Relaxed point defects in MgHgTe2 (R3m)

Each is one defect in a periodic cell, named by the atoms that it adds and removes. Nearby atoms may have rearranged, and its site needn't be the most stable one. Unless it was free, the lattice is the bulk crystal's, which may come from another functional.

Cs in place of one Mg atom (CsHg12Mg11Te24, charge -1), loosely relaxed in r2SCAN+rVV10:
48
Lattice="-9.197 2.6549 -7.4349 -2.2992 -9.2923 -7.4349 -11.4962 1.3275 7.4349" pbc="T T T"
Hg -11.333 -3.707 -11.447
Te -13.638 -5.337 -10.4
Te -9.246 -5.335 -10.331
Mg -13.709 -5.498 -7.607
Mg -9.12 -5.267 -7.52
Mg -18.114 -5.241 -7.505
Mg -11.606 -1.534 -7.442
Mg -15.998 -1.269 -7.386
Te -13.889 -2.935 -6.66
Te -15.96 -6.729 -6.611
Te -11.384 -6.572 -6.569
Te -6.851 -6.641 -6.637
Te -18.321 -2.61 -6.634
Te -9.172 -2.616 -6.635
Te -12.571 0.705 -6.264
Cs -9.632 2.409 -6.159
Hg -6.578 1.335 -4.011
Hg -15.833 -6.687 -3.775
Hg -6.777 -6.646 -3.775
Hg -18.427 -2.669 -3.796
Hg -13.814 -2.727 -3.828
Hg -9.144 -2.543 -3.773
Hg -16.169 1.352 -3.823
Hg -11.5 -6.636 -3.685
Hg -4.624 -2.666 -3.592
Hg -11.775 1.169 -3.542
Te -9.142 0.153 -2.966
Te -9.111 -7.946 -2.86
Te -16.14 -4.018 -2.851
Te -11.44 -3.913 -2.86
Te -18.451 -0.015 -2.851
Te -6.933 -4.002 -2.757
Te -2.222 -3.873 -2.765
Te -4.463 0.014 -2.769
Te -14.062 -0.151 -2.64
Mg -9.315 0.169 -0.173
Mg -16.082 -3.928 -0.065
Mg -11.298 -3.767 -0.07
Mg -18.34 -0.013 -0.064
Mg -4.83 0.003 -0.011
Mg -13.962 -0.097 0.128
Te -13.646 -4.893 0.65
Te -17.963 2.579 0.651
Te -7.185 -1.265 0.777
Te -11.508 -1.16 0.831
Te -16.214 -1.394 0.985
Hg -11.417 -1.072 3.672
Te -11.399 1.39 4.919

Cs in place of one Mg atom (CsHg12Mg11Te24, charge +1), loosely relaxed in r2SCAN+rVV10:
48
Lattice="-9.197 2.6549 -7.4349 -2.2992 -9.2923 -7.4349 -11.4962 1.3275 7.4349" pbc="T T T"
Hg -11.214 -3.637 -11.265
Te -9.147 -5.305 -10.265
Te -13.648 -4.978 -10.194
Mg -18.476 -5.327 -7.471
Mg -9.046 -5.237 -7.512
Mg -13.826 -5.438 -7.447
Mg -11.72 -1.6 -7.229
Te -11.379 -6.581 -6.814
Te -16.167 -6.681 -6.67
Te -6.823 -6.698 -6.644
Te -14.029 -2.853 -6.57
Te -18.426 -2.685 -6.646
Te -9.199 -2.584 -6.641
Te -12.495 0.741 -5.416
Hg -11.102 -6.438 -4.049
Hg -15.862 -6.697 -3.836
Hg -6.862 -6.667 -3.835
Hg -18.369 -2.66 -3.829
Hg -9.197 -2.644 -3.832
Hg -4.557 -2.644 -3.819
Hg -6.443 1.368 -3.842
Hg -13.905 -2.87 -3.74
Hg -16.323 1.31 -3.737
Hg -10.615 1.81 -3.395
Te -13.878 -0.067 -3.114
Te -6.873 -3.985 -2.906
Te -9.117 -7.996 -2.844
Te -16.179 -4.081 -2.756
Te -11.471 -3.934 -2.847
Te -18.508 -0.052 -2.757
Te -8.813 -0.074 -2.756
Te -2.249 -3.762 -2.604
Te -4.365 -0.086 -2.614
Cs -1.145 -0.649 -0.229
Mg -6.983 -4.049 -0.119
Mg -15.956 -4.017 0.048
Mg -11.534 -4.045 -0.04
Mg -13.778 0 -0.003
Mg -9.308 0.019 -0.011
Mg -18.346 0.117 0.048
Mg -4.946 -0.078 0.193
Te -11.559 -1.377 0.769
Te -16.078 -1.329 0.766
Te -13.733 -5.366 0.878
Te -7.176 -1.457 0.866
Te -18.424 2.719 0.873
Hg -11.43 -1.134 3.612
Te -11.115 1.523 4.293

Cs in place of one Mg atom (CsHg12Mg11Te24, atomic moments summing to 0.6 μB), relaxed in r2SCAN+rVV10:
48
Lattice="-9.197 2.6549 -7.4349 -2.2992 -9.2923 -7.4349 -11.4962 1.3275 7.4349" pbc="T T T"
Hg -11.328 -3.71 -11.434
Te -13.649 -5.331 -10.412
Te -9.252 -5.338 -10.325
Mg -13.691 -5.448 -7.609
Mg -9.121 -5.269 -7.515
Mg -18.119 -5.236 -7.51
Mg -11.589 -1.588 -7.471
Mg -16.049 -1.298 -7.419
Te -15.949 -6.692 -6.615
Te -11.387 -6.572 -6.574
Te -6.848 -6.632 -6.629
Te -13.896 -2.87 -6.611
Te -18.341 -2.622 -6.629
Te -9.165 -2.618 -6.63
Te -12.56 0.712 -6.277
Cs -9.632 2.409 -6.224
Hg -6.578 1.343 -3.994
Hg -15.834 -6.693 -3.785
Hg -6.791 -6.643 -3.771
Hg -13.828 -2.777 -3.756
Hg -18.437 -2.674 -3.797
Hg -9.151 -2.554 -3.772
Hg -16.217 1.365 -3.753
Hg -11.515 -6.645 -3.699
Hg -4.624 -2.665 -3.636
Hg -11.763 1.174 -3.462
Te -9.141 0.141 -2.975
Te -9.125 -7.934 -2.859
Te -11.435 -3.93 -2.86
Te -16.165 -4.035 -2.843
Te -6.929 -3.997 -2.783
Te -2.234 -3.864 -2.78
Te -18.475 -0.028 -2.842
Te -4.463 0 -2.778
Te -14.064 -0.153 -2.676
Mg -9.266 0.162 -0.172
Mg -16.078 -3.926 -0.061
Mg -11.293 -3.774 -0.076
Mg -18.336 -0.014 -0.059
Mg -4.871 0.046 -0.034
Mg -13.908 -0.064 0.106
Te -13.643 -4.894 0.668
Te -17.963 2.579 0.672
Te -7.135 -1.305 0.827
Te -11.472 -1.17 0.825
Te -16.171 -1.373 0.947
Hg -11.418 -1.069 3.658
Te -11.408 1.383 4.914
